Relaxed point defects in Sb2Te3 (C2/m)

Each is one defect in a periodic cell, named by the atoms that it adds and removes. Nearby atoms may have rearranged, and its site needn't be the most stable one. Unless it was free, the lattice is the bulk crystal's, which may come from another functional.

One interstitial O atom (OSb20Te30, charge -2), relaxed in r2SCAN+rVV10:
51
Lattice="-0.9694 0 10.1284 7.7286 -10.6181 0.0092 7.7286 10.6181 0.0092" pbc="T T T"
Te 6.558 3.92 1.255
Te 6.563 8.829 1.259
Te 6.53 -8.39 1.489
Te 6.527 -0.109 1.465
Te 2.661 0.065 1.482
Te 10.387 2.061 1.477
Te 10.216 -6.412 1.599
Te 6.421 -4.254 1.63
Te 10.205 -2.076 1.59
Te 9.982 6.382 1.561
O 5.134 6.358 2.008
Sb 7.037 6.377 2.73
Sb 0.153 0.103 2.8
Sb 7.869 2.013 2.785
Sb 7.797 -6.339 3.067
Sb 3.697 -2.255 3.143
Sb 7.784 -2.16 3.053
Sb 11.411 4.384 3.138
Sb 11.303 -4.235 3.234
Sb 11.71 0.075 3.295
Sb 3.977 2.067 3.296
Te 1.628 -2.143 5.025
Te 9.483 -0.002 5.016
Te 1.756 2.129 5.024
Te 9.346 4.271 5.027
Te 5.041 -4.257 5.091
Te 12.907 -2.183 5.107
Te 5.148 -0.091 5.097
Te 12.864 2.218 5.096
Te 5.17 4.316 5.107
Te 8.993 -4.242 5.329
Sb 10.707 -2.169 6.85
Sb 2.942 -4.253 6.924
Sb 2.986 -0.061 6.876
Sb 10.697 2.183 6.872
Sb 2.977 4.314 6.855
Sb 14.474 0.015 7.092
Sb 6.748 2.122 7.086
Sb 6.814 6.376 7.214
Sb 6.868 -6.269 7.398
Sb 6.868 -2.226 7.389
Te 12.045 0.035 8.526
Te 4.323 2.091 8.525
Te 4.291 -6.345 8.614
Te 4.294 -2.167 8.619
Te 8.058 4.192 8.634
Te 4.348 6.379 8.602
Te 8.057 8.558 8.627
Te 8.033 -8.53 8.675
Te 8.04 0.029 8.659
Te 8.011 -4.248 9.1

One interstitial O atom (OSb20Te30), loosely relaxed in r2SCAN+rVV10:
51
Lattice="-0.9694 0 10.1284 7.7286 -10.6181 0.0092 7.7286 10.6181 0.0092" pbc="T T T"
Te 7.095 8.408 0.56
Te 6.44 4.005 1.375
Te 6.453 -8.477 1.479
Te 10.381 -2.041 1.476
Te 6.47 -0.21 1.482
Te 2.598 0.047 1.544
Te 10.221 -6.339 1.557
Te 10.163 2.146 1.559
Te 6.474 -4.289 1.662
Te 9.751 6.509 1.735
Sb -0.011 -0.146 2.5
O 5.935 7.215 2.456
Sb 7.653 1.927 2.9
Sb 7.956 -2.214 2.969
Sb 7.844 -6.412 3.075
Sb 3.822 2.258 3.158
Sb 11.357 4.458 3.176
Sb 7.319 5.978 3.234
Sb 11.663 -3.953 3.263
Sb 11.581 0.234 3.269
Sb 3.731 -2.113 3.358
Te 9.414 0.032 5.046
Te 1.707 2.028 4.987
Te 5.054 -4.255 5.13
Te 9.253 -4.253 5.106
Te 12.829 2.284 5.079
Te 9.387 4.202 5.148
Te 1.581 -2.095 5.16
Te 12.753 -2.078 5.247
Te 5.154 -0.074 5.164
Te 5.119 4.257 5.177
Sb 2.823 4.16 6.79
Sb 2.925 -4.267 6.944
Sb 10.625 -2.147 7.042
Sb 3.076 -0.077 7.019
Sb 14.394 0.277 6.981
Sb 10.737 2.153 6.975
Sb 6.629 6.27 7.13
Sb 6.773 2.139 7.239
Sb 6.828 -2.114 7.338
Sb 6.847 -6.21 7.407
Te 7.911 8.657 8.548
Te 12.09 0.013 8.608
Te 4.293 2.152 8.6
Te 4.223 6.3 8.583
Te 8.005 -8.47 8.693
Te 4.298 -6.349 8.656
Te 4.339 -2.197 8.686
Te 7.996 4.269 8.711
Te 8.006 0.046 8.785
Te 7.99 -4.184 9.025

One interstitial O atom (OSb20Te30, charge -1, atomic moments summing to 0.5 μB), loosely relaxed in r2SCAN+rVV10:
51
Lattice="-0.9694 0 10.1284 7.7286 -10.6181 0.0092 7.7286 10.6181 0.0092" pbc="T T T"
Te 7.054 8.478 0.593
Te 6.442 3.975 1.344
Te 6.468 -8.431 1.482
Te 10.316 -2.065 1.532
Te 6.493 -0.222 1.462
Te 10.163 2.146 1.538
Te 10.262 -6.33 1.555
Te 2.583 0.075 1.586
Te 6.477 -4.335 1.686
Te 9.756 6.551 1.737
Sb -0.062 -0.126 2.527
O 5.915 7.199 2.458
Sb 7.675 1.888 2.911
Sb 7.891 -6.412 3.096
Sb 7.844 -2.224 3.076
Sb 3.89 2.3 3.136
Sb 11.577 0.2 3.213
Sb 11.355 4.474 3.164
Sb 7.298 5.942 3.211
Sb 11.66 -3.948 3.289
Sb 3.758 -2.079 3.352
Te 9.408 0.014 4.989
Te 1.768 2.024 4.981
Te 5.031 -4.251 5.141
Te 9.253 -4.27 5.14
Te 12.826 2.276 5.051
Te 9.377 4.195 5.136
Te 1.6 -2.074 5.161
Te 5.171 -0.09 5.214
Te 5.149 4.278 5.202
Te 12.726 -2.069 5.278
Sb 2.823 4.08 6.817
Sb 10.736 2.113 6.94
Sb 2.9 -4.282 6.959
Sb 3.024 -0.139 7.049
Sb 14.439 0.274 6.982
Sb 10.624 -2.216 7.113
Sb 6.636 6.295 7.107
Sb 6.804 -2.069 7.232
Sb 6.782 2.159 7.231
Sb 6.841 -6.174 7.357
Te 4.292 -6.368 8.618
Te 12.102 0.019 8.605
Te 4.306 2.12 8.607
Te 4.256 6.309 8.62
Te 7.931 8.695 8.555
Te 8.037 -8.417 8.656
Te 4.318 -2.206 8.687
Te 8.021 0.033 8.722
Te 8 4.292 8.709
Te 7.961 -4.145 8.98
